Relaxed structures from a DFT study of these cases:
- RuO4 adsorbed on a disordered RuO2 layer on Ru(0001), with 3.8 OH per nm² (a model of ruthenium's native oxide)
- the reaction O-H* + RuO4 → O-RuO3(OH)* on a disordered RuO2 layer on Ru(0001), with 3.8 OH per nm² (a model of ruthenium's native oxide)
- the reaction RuO4 → RuO3* + O* on a disordered RuO2 layer on Ru(0001), with 3.8 OH per nm² (a model of ruthenium's native oxide)
- the reaction O-H* + RuO4 → O* and (RuO4·H)* on a disordered RuO2 layer on Ru(0001), with 3.8 OH per nm² (a model of ruthenium's native oxide)

They can include metastable forms and reference structures, such as a clean host or a free molecule. Learned potentials proposed many of the starting structures, and made any amorphous part.

A slab (H6O39Ru92, net moment 3.3 μB), relaxed in r2SCAN+rVV10 with the first 25 atoms held:
137
Lattice="13.485 0 0 -6.7425 11.6784 0 0 0 27.5" pbc="T T F"
Ru 1.348 0.779 6
Ru 4.045 0.779 6
Ru 6.742 0.779 6
Ru 9.44 0.779 6
Ru 12.136 0.779 6
Ru 0 3.114 6
Ru 2.697 3.114 6
Ru 5.394 3.114 6
Ru 8.091 3.114 6
Ru 10.788 3.114 6
Ru -1.348 5.45 6
Ru 1.348 5.45 6
Ru 4.045 5.45 6
Ru 6.742 5.45 6
Ru 9.44 5.45 6
Ru -2.697 7.786 6
Ru 0 7.786 6
Ru 2.697 7.786 6
Ru 5.394 7.786 6
Ru 8.091 7.786 6
Ru -4.045 10.121 6
Ru -1.348 10.121 6
Ru 1.348 10.121 6
Ru 4.045 10.121 6
Ru 6.742 10.121 6
Ru 5.386 1.562 8.027
Ru 1.341 3.904 8.032
Ru 6.746 3.874 8.042
Ru 9.422 3.875 8.027
Ru -2.673 6.22 8.028
Ru -0.021 6.24 8.048
Ru 8.084 6.244 8.037
Ru -4.042 8.547 8.041
Ru -1.347 8.565 8.046
Ru 1.347 8.568 8.029
Ru 6.746 8.559 8.019
Ru -5.375 10.916 8.034
Ru -2.706 10.893 8.038
Ru 0.007 1.543 8.071
Ru 10.783 1.531 8.076
Ru 2.675 1.566 8.072
Ru 8.101 1.552 8.077
Ru -1.355 3.898 8.058
Ru 4.046 3.901 8.053
Ru 2.72 6.231 8.05
Ru 5.398 6.22 8.057
Ru 4.074 8.596 8.067
Ru -0.007 10.892 8.059
Ru 2.714 10.883 8.091
Ru 5.392 10.913 8.058
Ru 9.437 5.418 10.028
Ru 6.674 0.746 10.102
Ru 4.041 0.87 10.117
Ru 5.392 3.085 10.111
Ru 10.736 3.084 10.062
Ru -0.02 3.174 10.073
Ru 2.619 3.162 10.139
Ru 6.767 5.398 10.085
Ru 1.349 5.528 10.053
Ru -2.701 7.722 10.086
Ru 5.424 7.709 10.145
Ru -0.009 7.794 10.12
Ru 2.759 7.801 10.079
Ru 8.161 7.782 10.131
Ru 1.243 10.025 10.138
Ru -3.989 10.062 10.106
Ru 6.823 10.251 10.053
Ru 1.32 0.826 10.2
Ru 12.177 0.835 10.201
Ru 9.431 0.855 10.221
Ru 8.109 3.022 10.18
Ru -1.306 5.463 10.238
Ru 4.09 5.469 10.15
Ru -1.313 10.125 10.153
Ru 4.245 10.072 10.28
O 2.582 10.757 11.386
O -0.782 4.156 11.76
O -2.786 9.813 11.837
O 8.981 2.147 11.858
O 9.515 5.013 11.933
O 6.526 0.56 12.012
O 4.013 1.314 12.001
O 1.239 5.97 12.045
O 2.955 8.002 12.043
O 11.993 1.207 12.135
O 2.239 3.415 12.092
O 6.723 5.078 12.061
O 5.614 7.493 12.072
O 8.44 7.646 12.149
O 1.328 1.021 12.227
Ru 6.817 8.973 12.233
O 5.08 10.021 12.218
Ru 4.131 3.273 12.367
O 4.115 5.32 12.362
Ru 6.503 11.436 12.352
Ru -3.908 11.508 12.355
Ru 7.034 2.355 12.625
Ru -3.01 7.94 12.625
Ru -0.264 7.366 12.652
Ru 1.638 9.379 12.655
Ru -2.2 5.391 12.766
Ru -0.872 10.4 12.752
O -5.423 10.3 12.901
Ru 0.75 4.324 13.104
Ru 8.177 5.794 13.135
Ru 2.721 6.53 13.249
O 5.443 2.757 13.519
Ru 5.722 6.06 13.451
O -1.424 8.62 13.528
O 8.043 3.893 13.721
O -0.526 5.712 13.764
O -3.464 6.452 13.807
O 1.278 7.827 13.802
O 0.685 10.536 13.775
O 0.102 2.832 13.919
O 10.997 3.826 13.935
O -2.493 11.197 13.871
Ru 11.885 2.027 14.14
Ru 9.478 2.579 14.105
H 4.513 0.392 14.201
H 7.853 0.525 14.158
O 10.334 0.93 14.234
O 7.748 1.496 14.29
O 7.196 6.912 14.325
O 12.933 0.263 14.364
O 2.18 4.919 14.446
O 4.258 7.025 14.495
H 5.62 11.312 14.827
O 5.573 4.849 14.916
H 6.327 4.241 14.975
H 1.737 5.182 15.265
H 4.192 6.581 15.355
O 9.376 3.067 15.944
O 11.979 2.325 16.029
Ru 10.817 3.303 17.049
O -2.184 4.913 17.058
O 10.519 2.43 18.456

A slab (H6O39Ru92, net moment 4 μB), relaxed in r2SCAN+rVV10 with the first 25 atoms held:
137
Lattice="13.485 0 0 -6.7425 11.6784 0 0 0 27.5" pbc="T T F"
Ru 1.348 0.779 6
Ru 4.045 0.779 6
Ru 6.742 0.779 6
Ru 9.44 0.779 6
Ru 12.136 0.779 6
Ru 0 3.114 6
Ru 2.697 3.114 6
Ru 5.394 3.114 6
Ru 8.091 3.114 6
Ru 10.788 3.114 6
Ru -1.348 5.45 6
Ru 1.348 5.45 6
Ru 4.045 5.45 6
Ru 6.742 5.45 6
Ru 9.44 5.45 6
Ru -2.697 7.786 6
Ru 0 7.786 6
Ru 2.697 7.786 6
Ru 5.394 7.786 6
Ru 8.091 7.786 6
Ru -4.045 10.121 6
Ru -1.348 10.121 6
Ru 1.348 10.121 6
Ru 4.045 10.121 6
Ru 6.742 10.121 6
Ru 5.388 1.564 8.025
Ru 1.346 3.896 8.03
Ru 9.426 3.872 8.031
Ru -2.68 6.229 8.015
Ru -0.021 6.244 8.029
Ru 2.724 6.237 8.048
Ru 8.075 6.25 8.039
Ru -1.357 8.561 8.04
Ru 1.348 8.573 8.041
Ru 6.749 8.554 8.032
Ru -5.376 10.914 8.043
Ru -2.717 10.894 8.031
Ru 0.019 1.539 8.062
Ru 8.095 1.547 8.069
Ru 10.771 1.541 8.078
Ru 2.675 1.567 8.063
Ru -1.359 3.895 8.059
Ru 4.04 3.9 8.06
Ru 6.742 3.881 8.052
Ru 5.397 6.226 8.064
Ru -4.049 8.542 8.053
Ru 4.069 8.597 8.067
Ru 0.002 10.896 8.069
Ru 2.711 10.881 8.101
Ru 5.396 10.899 8.056
Ru 9.423 5.426 10.009
Ru 1.336 5.529 10.023
Ru 6.663 0.749 10.113
Ru 12.171 0.849 10.132
Ru 4.045 0.871 10.11
Ru 8.115 3.045 10.135
Ru 5.382 3.089 10.116
Ru 10.75 3.094 10.08
Ru -0.016 3.179 10.072
Ru 6.753 5.406 10.096
Ru -2.709 7.714 10.097
Ru 5.434 7.733 10.146
Ru -0.031 7.8 10.109
Ru 2.764 7.791 10.092
Ru -3.973 10.037 10.118
Ru -1.317 10.131 10.111
Ru 6.826 10.209 10.062
Ru 9.42 0.841 10.214
Ru 2.624 3.166 10.154
Ru -1.307 5.448 10.174
Ru 4.081 5.475 10.154
Ru 8.137 7.793 10.168
Ru 1.226 10.013 10.191
Ru 1.325 0.837 10.251
Ru 4.218 10.098 10.253
O 2.595 10.757 11.383
O -0.635 4.274 11.735
O 8.813 2.047 11.849
O 9.41 5.094 11.89
O -2.84 9.756 11.853
O 6.505 0.488 12.025
O 4.042 1.316 11.991
O 12.326 1.362 12.046
O 1.136 6.057 11.984
O 2.924 7.909 12.045
O 2.262 3.474 12.105
O 6.693 5.066 12.076
O 5.58 7.521 12.109
O 8.318 7.643 12.248
O 5.086 10.221 12.17
O 1.451 1.101 12.272
Ru -3.841 11.492 12.337
Ru 6.699 11.499 12.285
Ru 4.147 3.261 12.387
O 4.084 5.304 12.364
Ru 6.732 9.009 12.416
Ru -0.375 7.452 12.644
Ru -2.23 5.408 12.686
Ru -3.111 7.911 12.668
Ru -0.9 10.302 12.701
Ru 7.004 2.228 12.78
Ru 1.722 9.359 12.788
O -5.34 10.333 12.945
O 10.851 3.441 12.963
Ru 0.807 4.515 13.133
Ru 8.123 5.738 13.191
Ru 2.594 6.418 13.249
Ru 5.686 6.034 13.465
O 5.395 2.702 13.605
O -1.536 8.604 13.593
O 10.553 0.56 13.669
O -0.631 5.769 13.75
Ru 9.407 2.366 13.794
O 8.074 3.837 13.802
O -3.484 6.354 13.825
O 1.187 7.777 13.805
O 0.593 10.492 13.803
Ru 11.919 2.092 13.852
O -2.424 11.202 13.859
O -0.049 3.102 14.02
H 4.629 0.402 14.132
O 5.932 9.379 14.23
O 3.052 9.633 14.159
H 7.786 0.373 14.317
O 12.953 0.339 14.402
O 7.165 6.788 14.443
Ru 4.555 10.595 14.403
O 7.78 1.356 14.457
O 4.162 6.937 14.463
O 2.185 4.882 14.599
O 5.481 4.81 14.92
H 6.215 4.181 14.984
H 0.12 0.251 15.11
O 10.623 2.51 15.227
H 4.106 6.486 15.321
H 1.736 5.208 15.391
O 4.442 10.816 16.086

A slab (H6O39Ru92, net moment 3.9 μB), relaxed in r2SCAN+rVV10 with the first 25 atoms held:
137
Lattice="13.485 0 0 -6.7425 11.6784 0 0 0 27.5" pbc="T T F"
Ru 1.348 0.779 6
Ru 4.045 0.779 6
Ru 6.742 0.779 6
Ru 9.44 0.779 6
Ru 12.136 0.779 6
Ru 0 3.114 6
Ru 2.697 3.114 6
Ru 5.394 3.114 6
Ru 8.091 3.114 6
Ru 10.788 3.114 6
Ru -1.348 5.45 6
Ru 1.348 5.45 6
Ru 4.045 5.45 6
Ru 6.742 5.45 6
Ru 9.44 5.45 6
Ru -2.697 7.786 6
Ru 0 7.786 6
Ru 2.697 7.786 6
Ru 5.394 7.786 6
Ru 8.091 7.786 6
Ru -4.045 10.121 6
Ru -1.348 10.121 6
Ru 1.348 10.121 6
Ru 4.045 10.121 6
Ru 6.742 10.121 6
Ru 5.389 1.565 8.025
Ru 1.344 3.894 8.029
Ru 6.742 3.88 8.049
Ru 9.424 3.868 8.033
Ru -2.679 6.227 8.015
Ru -0.021 6.244 8.028
Ru 2.726 6.238 8.045
Ru 8.076 6.25 8.039
Ru -1.357 8.561 8.04
Ru 1.349 8.573 8.042
Ru 6.75 8.554 8.034
Ru -5.375 10.914 8.044
Ru -2.716 10.893 8.032
Ru 0.018 1.538 8.064
Ru 10.771 1.54 8.079
Ru 2.673 1.564 8.058
Ru 8.097 1.55 8.072
Ru -1.36 3.894 8.059
Ru 4.041 3.903 8.058
Ru 5.397 6.227 8.063
Ru -4.049 8.542 8.052
Ru 4.072 8.598 8.068
Ru 0.003 10.894 8.067
Ru 2.712 10.881 8.102
Ru 5.397 10.899 8.058
Ru 9.424 5.425 10.008
Ru 1.341 5.524 10.015
Ru 6.662 0.746 10.109
Ru 12.17 0.849 10.134
Ru 4.043 0.87 10.102
Ru 5.374 3.092 10.117
Ru 10.749 3.091 10.083
Ru -0.017 3.179 10.075
Ru 2.627 3.17 10.135
Ru 6.757 5.408 10.093
Ru -2.707 7.714 10.096
Ru 5.435 7.733 10.149
Ru -0.028 7.798 10.108
Ru 2.767 7.79 10.09
Ru -3.973 10.037 10.119
Ru -1.317 10.128 10.112
Ru 6.83 10.211 10.064
Ru 9.418 0.84 10.218
Ru 8.11 3.04 10.153
Ru -1.305 5.448 10.173
Ru 4.083 5.473 10.15
Ru 8.14 7.795 10.169
Ru 1.227 10.012 10.194
Ru 1.327 0.839 10.256
Ru 4.22 10.099 10.255
O 2.596 10.756 11.387
O -0.628 4.275 11.74
O 8.798 2.05 11.857
O 9.428 5.103 11.889
O -2.824 9.757 11.851
O 6.491 0.49 12.017
O 4.047 1.299 11.985
O 1.158 6.04 11.974
O 2.931 7.898 12.044
O 12.331 1.365 12.052
O 2.303 3.467 12.097
O 6.712 5.092 12.069
O 5.584 7.522 12.116
O 8.33 7.649 12.248
O 5.091 10.228 12.171
O 1.457 1.103 12.28
Ru -3.841 11.484 12.338
Ru 6.706 11.499 12.287
Ru 4.186 3.229 12.407
O 4.113 5.28 12.362
Ru 6.736 9.011 12.414
Ru -0.349 7.446 12.643
Ru 6.955 2.246 12.734
Ru -2.212 5.415 12.683
Ru -3.092 7.913 12.667
Ru -0.885 10.302 12.703
Ru 1.731 9.348 12.793
O 10.864 3.45 12.969
O -5.34 10.328 12.955
Ru 0.831 4.509 13.127
Ru 8.143 5.75 13.193
Ru 2.612 6.393 13.24
Ru 5.697 6.025 13.465
O -1.512 8.602 13.588
O 10.553 0.573 13.68
O 5.371 2.643 13.666
O -0.608 5.763 13.744
Ru 11.941 2.106 13.847
Ru 9.424 2.383 13.817
O 8.075 3.838 13.785
O -3.466 6.357 13.826
O 1.208 7.761 13.807
O 0.617 10.494 13.803
O -2.42 11.194 13.859
O -0.029 3.102 14.034
H 4.626 0.393 14.145
O 5.904 9.349 14.238
O 3.094 9.584 14.162
H 7.795 0.39 14.266
O 12.964 0.337 14.405
O 7.786 1.374 14.401
O 7.188 6.785 14.448
Ru 4.564 10.633 14.412
O 2.27 4.813 14.539
O 4.148 6.907 14.455
H 4.227 7.875 14.514
O 5.551 4.766 14.874
H 6.351 4.22 14.956
H 0.126 0.24 15.116
O 10.627 2.526 15.234
H 1.94 5.117 15.395
O 4.451 10.844 16.093

A slab (H6O39Ru92, net moment 3.8 μB), relaxed in r2SCAN+rVV10 with the first 25 atoms held:
137
Lattice="13.485 0 0 -6.7425 11.6784 0 0 0 27.5" pbc="T T F"
Ru 1.348 0.779 6
Ru 4.045 0.779 6
Ru 6.742 0.779 6
Ru 9.44 0.779 6
Ru 12.136 0.779 6
Ru 0 3.114 6
Ru 2.697 3.114 6
Ru 5.394 3.114 6
Ru 8.091 3.114 6
Ru 10.788 3.114 6
Ru -1.348 5.45 6
Ru 1.348 5.45 6
Ru 4.045 5.45 6
Ru 6.742 5.45 6
Ru 9.44 5.45 6
Ru -2.697 7.786 6
Ru 0 7.786 6
Ru 2.697 7.786 6
Ru 5.394 7.786 6
Ru 8.091 7.786 6
Ru -4.045 10.121 6
Ru -1.348 10.121 6
Ru 1.348 10.121 6
Ru 4.045 10.121 6
Ru 6.742 10.121 6
Ru 5.386 1.562 8.028
Ru 1.341 3.904 8.032
Ru 6.746 3.874 8.042
Ru 9.423 3.875 8.027
Ru -2.673 6.221 8.028
Ru -0.022 6.24 8.047
Ru 2.72 6.231 8.05
Ru 8.084 6.243 8.037
Ru -4.042 8.547 8.041
Ru -1.347 8.565 8.047
Ru 1.346 8.567 8.028
Ru 6.746 8.559 8.019
Ru -5.375 10.916 8.034
Ru -2.707 10.893 8.038
Ru 0.006 1.543 8.07
Ru 10.783 1.531 8.077
Ru 2.675 1.565 8.071
Ru 8.1 1.552 8.078
Ru -1.354 3.899 8.059
Ru 4.046 3.901 8.053
Ru 5.399 6.221 8.056
Ru 4.073 8.596 8.066
Ru -0.007 10.893 8.06
Ru 2.713 10.884 8.091
Ru 5.392 10.913 8.059
Ru 9.433 5.418 10.027
Ru 6.674 0.747 10.105
Ru 4.041 0.87 10.117
Ru 5.39 3.087 10.111
Ru 10.737 3.085 10.064
Ru -0.017 3.172 10.074
Ru 2.62 3.161 10.139
Ru 6.765 5.397 10.083
Ru 1.35 5.526 10.052
Ru 4.09 5.468 10.149
Ru -2.7 7.722 10.09
Ru 5.422 7.711 10.143
Ru -0.005 7.794 10.122
Ru 2.757 7.8 10.078
Ru 8.16 7.784 10.131
Ru 1.243 10.026 10.137
Ru -3.991 10.062 10.105
Ru 6.822 10.25 10.054
Ru 1.318 0.826 10.195
Ru 12.177 0.832 10.202
Ru 9.431 0.857 10.222
Ru 8.11 3.026 10.179
Ru -1.306 5.464 10.239
Ru -1.314 10.127 10.153
Ru 4.242 10.071 10.28
O 2.58 10.758 11.386
O -0.796 4.145 11.753
O -2.787 9.824 11.835
O 8.988 2.154 11.861
O 9.49 5.024 11.933
O 6.525 0.563 12.015
O 4.011 1.313 12.001
O 1.247 5.954 12.045
O 2.954 8.002 12.041
O 11.986 1.199 12.137
O 2.238 3.406 12.091
O 6.719 5.07 12.057
O 5.611 7.484 12.069
O 1.32 1.014 12.223
O 8.426 7.646 12.15
Ru 6.808 8.969 12.235
O 5.072 10.016 12.22
Ru 4.13 3.273 12.369
O 4.113 5.319 12.36
Ru 6.496 11.429 12.355
Ru -3.911 11.509 12.356
Ru 7.036 2.365 12.63
Ru -0.255 7.358 12.64
Ru -3.029 7.951 12.625
Ru 1.635 9.377 12.653
Ru -2.218 5.388 12.759
Ru -0.873 10.407 12.75
O -5.429 10.296 12.902
Ru 0.737 4.311 13.097
Ru 8.159 5.793 13.135
Ru 2.722 6.531 13.249
O 5.437 2.75 13.526
Ru 5.725 6.062 13.453
O -1.426 8.611 13.5
O 8.016 3.885 13.732
O -0.538 5.699 13.748
O -3.469 6.456 13.802
O 1.276 7.822 13.799
O 0.681 10.531 13.778
O 0.098 2.814 13.911
O 10.984 3.812 13.918
O -2.495 11.195 13.872
H 7.842 0.513 14.149
Ru 11.877 2.018 14.141
Ru 9.471 2.564 14.099
H 4.509 0.39 14.204
O 10.332 0.917 14.242
O 7.742 1.484 14.289
O 7.188 6.932 14.33
O 12.929 0.256 14.369
O 2.165 4.917 14.435
O 4.258 7.027 14.494
H 5.619 11.303 14.832
H 6.241 4.175 14.934
O 5.561 4.867 14.932
H 1.725 5.179 15.255
H 4.198 6.587 15.356
O 9.366 3.047 15.938
O 11.975 2.332 16.026
Ru 10.808 3.32 17.033
O -2.209 4.934 17.005
O 10.524 2.479 18.462

A slab (H6O39Ru92, net moment 3.6 μB), relaxed in r2SCAN+rVV10 with the first 25 atoms held:
137
Lattice="13.485 0 0 -6.7425 11.6784 0 0 0 27.5" pbc="T T F"
Ru 1.348 0.779 6
Ru 4.045 0.779 6
Ru 6.742 0.779 6
Ru 9.44 0.779 6
Ru 12.136 0.779 6
Ru 0 3.114 6
Ru 2.697 3.114 6
Ru 5.394 3.114 6
Ru 8.091 3.114 6
Ru 10.788 3.114 6
Ru -1.348 5.45 6
Ru 1.348 5.45 6
Ru 4.045 5.45 6
Ru 6.742 5.45 6
Ru 9.44 5.45 6
Ru -2.697 7.786 6
Ru 0 7.786 6
Ru 2.697 7.786 6
Ru 5.394 7.786 6
Ru 8.091 7.786 6
Ru -4.045 10.121 6
Ru -1.348 10.121 6
Ru 1.348 10.121 6
Ru 4.045 10.121 6
Ru 6.742 10.121 6
Ru 2.664 1.563 8.045
Ru 5.389 1.555 8.028
Ru 1.347 3.894 8.02
Ru 4.035 3.896 8.045
Ru 9.432 3.878 8.011
Ru -2.684 6.236 8.033
Ru -0.015 6.237 8.026
Ru 6.751 8.542 8.016
Ru 1.361 8.568 8.031
Ru -5.358 10.917 8.04
Ru -0.013 10.883 8.047
Ru 5.366 10.915 8.039
Ru 0.005 1.533 8.068
Ru 8.096 1.542 8.055
Ru 10.775 1.549 8.066
Ru -1.363 3.897 8.05
Ru 6.743 3.886 8.054
Ru 2.737 6.235 8.053
Ru 5.41 6.209 8.085
Ru 8.074 6.231 8.053
Ru -4.035 8.582 8.097
Ru -1.346 8.563 8.064
Ru 4.074 8.582 8.069
Ru -2.712 10.869 8.068
Ru 2.701 10.885 8.1
Ru 9.441 5.414 10.031
Ru 1.355 5.518 10.018
Ru 6.769 10.271 9.976
Ru 6.681 0.74 10.095
Ru 4.017 0.838 10.066
Ru 12.14 0.824 10.142
Ru 8.077 3.041 10.098
Ru 2.606 3.143 10.124
Ru 5.409 3.069 10.099
Ru 10.741 3.099 10.052
Ru -0.024 3.199 10.059
Ru 6.775 5.358 10.148
Ru -2.659 7.722 10.145
Ru 8.182 7.73 10.144
Ru 0.02 7.784 10.109
Ru 2.786 7.785 10.111
Ru 1.323 0.814 10.22
Ru 9.434 0.852 10.191
Ru -1.313 5.436 10.158
Ru 4.103 5.438 10.171
Ru 5.436 7.687 10.164
Ru 1.238 10.025 10.151
Ru -1.336 10.064 10.191
Ru -4.11 10.125 10.299
Ru 4.238 10.057 10.254
O 2.616 10.759 11.381
O -0.54 4.219 11.758
O -2.584 9.948 11.823
O 8.92 2.167 11.94
O 9.533 5.079 11.937
O 6.613 0.539 12.013
O 3.992 1.216 11.98
O 1.258 6.04 11.985
O 2.275 3.445 12.091
O 5.7 7.389 12.115
O 3.049 7.931 12.089
O 5.151 10.06 12.131
O 12.005 1.132 12.167
O 8.402 7.598 12.153
Ru 6.828 8.914 12.183
O -5.152 10.238 12.176
Ru 6.694 11.395 12.214
O 1.381 1.06 12.273
Ru 4.143 3.195 12.325
O 6.916 4.794 12.27
O 4.198 5.241 12.417
Ru 6.886 2.413 12.453
Ru -0.194 7.452 12.617
Ru 1.746 9.333 12.647
Ru -2.12 5.472 12.677
Ru -3.014 8.112 12.752
Ru -0.724 10.434 12.757
Ru 0.898 4.511 13.14
Ru 2.912 0.359 13.306
O 11.045 3.681 13.346
Ru 8.298 5.804 13.273
Ru 2.717 6.409 13.261
O 5.381 2.698 13.526
Ru 5.816 5.921 13.508
O -1.325 8.66 13.545
O -0.5 5.817 13.737
Ru 12.113 2.069 13.799
Ru 9.374 2.731 13.767
O -3.327 6.467 13.812
O 1.347 7.786 13.803
O 0.843 10.519 13.79
O 0.157 2.994 14.046
H 7.784 0.713 14.116
O -2.072 11.351 14.07
O 7.706 1.686 14.206
O 6.794 9.35 14.151
O 12.915 0.275 14.293
O 8.428 4.186 14.329
O -3.856 8.914 14.377
O 7.237 6.804 14.466
O 4.315 6.915 14.462
O 2.301 4.875 14.597
H 5.476 11.344 14.577
H -2.227 10.743 14.808
O 10.593 1.849 14.864
O 5.647 4.693 14.949
O -4.717 11.416 14.907
H 6.434 4.13 15.05
Ru -5.243 9.701 15.166
H 4.239 6.51 15.339
H 1.868 5.193 15.401
O 8.014 9.311 16.781

A slab (H6O35Ru91, net moment 4.5 μB), relaxed in r2SCAN+rVV10 with the first 25 atoms held:
132
Lattice="13.485 0 0 -6.7425 11.6784 0 0 0 27.5" pbc="T T F"
Ru 1.348 0.779 6
Ru 4.045 0.779 6
Ru 6.742 0.779 6
Ru 9.44 0.779 6
Ru 12.136 0.779 6
Ru 0 3.114 6
Ru 2.697 3.114 6
Ru 5.394 3.114 6
Ru 8.091 3.114 6
Ru 10.788 3.114 6
Ru -1.348 5.45 6
Ru 1.348 5.45 6
Ru 4.045 5.45 6
Ru 6.742 5.45 6
Ru 9.44 5.45 6
Ru -2.697 7.786 6
Ru 0 7.786 6
Ru 2.697 7.786 6
Ru 5.394 7.786 6
Ru 8.091 7.786 6
Ru -4.045 10.121 6
Ru -1.348 10.121 6
Ru 1.348 10.121 6
Ru 4.045 10.121 6
Ru 6.742 10.121 6
Ru 5.387 1.56 8.024
Ru 1.345 3.895 8.033
Ru 6.744 3.875 8.047
Ru 9.422 3.876 8.026
Ru -2.676 6.223 8.021
Ru -0.02 6.24 8.036
Ru 8.083 6.243 8.034
Ru -4.042 8.546 8.041
Ru -1.348 8.568 8.046
Ru 1.352 8.567 8.035
Ru 6.746 8.559 8.021
Ru -5.374 10.916 8.038
Ru -2.706 10.891 8.039
Ru 0.007 1.538 8.073
Ru 8.097 1.548 8.069
Ru 10.783 1.538 8.074
Ru 2.672 1.568 8.078
Ru -1.356 3.892 8.06
Ru 4.042 3.899 8.058
Ru 2.727 6.237 8.05
Ru 5.4 6.218 8.057
Ru 4.073 8.594 8.069
Ru -0.006 10.893 8.059
Ru 2.712 10.883 8.095
Ru 5.391 10.918 8.073
Ru 9.44 5.42 10.021
Ru 1.343 5.525 10.027
Ru 6.679 0.75 10.1
Ru 4.044 0.87 10.113
Ru 8.103 3.032 10.147
Ru 5.391 3.084 10.109
Ru 10.738 3.089 10.058
Ru -0.024 3.186 10.081
Ru 6.768 5.397 10.088
Ru 4.094 5.465 10.15
Ru -2.693 7.726 10.084
Ru 5.423 7.701 10.144
Ru -0.019 7.795 10.111
Ru 2.774 7.794 10.103
Ru 8.163 7.774 10.126
Ru 1.246 10.028 10.141
Ru -3.991 10.058 10.106
Ru -1.306 10.124 10.15
Ru 6.822 10.258 10.061
Ru 1.316 0.828 10.222
Ru 9.434 0.849 10.206
Ru 12.174 0.815 10.194
Ru 2.623 3.174 10.159
Ru -1.308 5.438 10.179
Ru 4.251 10.062 10.285
O 2.599 10.752 11.39
O -0.608 4.23 11.785
O -2.754 9.825 11.83
O 8.984 2.165 11.869
O 9.518 5.031 11.924
O 6.551 0.54 12.017
O 4.027 1.306 11.996
O 1.178 6.062 11.987
O 2.283 3.438 12.107
O 6.75 5.062 12.072
O 5.63 7.468 12.067
O 8.444 7.631 12.144
O 2.98 7.923 12.082
O 11.935 1.146 12.234
Ru 6.82 8.951 12.241
O 5.088 9.997 12.229
O 1.33 1.017 12.252
Ru 4.171 3.24 12.39
O 4.121 5.284 12.376
Ru 6.539 11.387 12.377
Ru -3.89 11.502 12.351
Ru -3.015 7.969 12.642
Ru 1.68 9.326 12.642
Ru 7.053 2.301 12.709
Ru -2.157 5.45 12.723
Ru -0.299 7.454 12.672
Ru -0.831 10.374 12.752
O -5.385 10.268 12.89
Ru 8.191 5.8 13.147
Ru 0.867 4.521 13.15
Ru 2.635 6.418 13.26
Ru 5.719 6.037 13.446
O 11.039 3.722 13.549
O 5.458 2.712 13.583
O -1.452 8.653 13.598
O 8.069 3.906 13.804
O -0.537 5.799 13.789
O -3.441 6.442 13.803
O 1.271 7.807 13.816
O 0.749 10.513 13.765
Ru 12.101 2.068 13.921
Ru 9.495 2.598 13.886
O -2.438 11.219 13.856
O 0.179 2.97 14.017
H 4.573 0.426 14.147
H 7.922 0.406 14.126
O 7.905 1.387 14.277
O 7.184 6.921 14.321
O 12.949 0.257 14.4
O 4.218 6.974 14.463
O 2.261 4.883 14.608
O 5.581 4.844 14.93
H 5.563 11.385 14.864
H 6.332 4.233 14.981
O 10.689 1.837 15.121
H 4.17 6.499 15.307
H 1.813 5.199 15.405
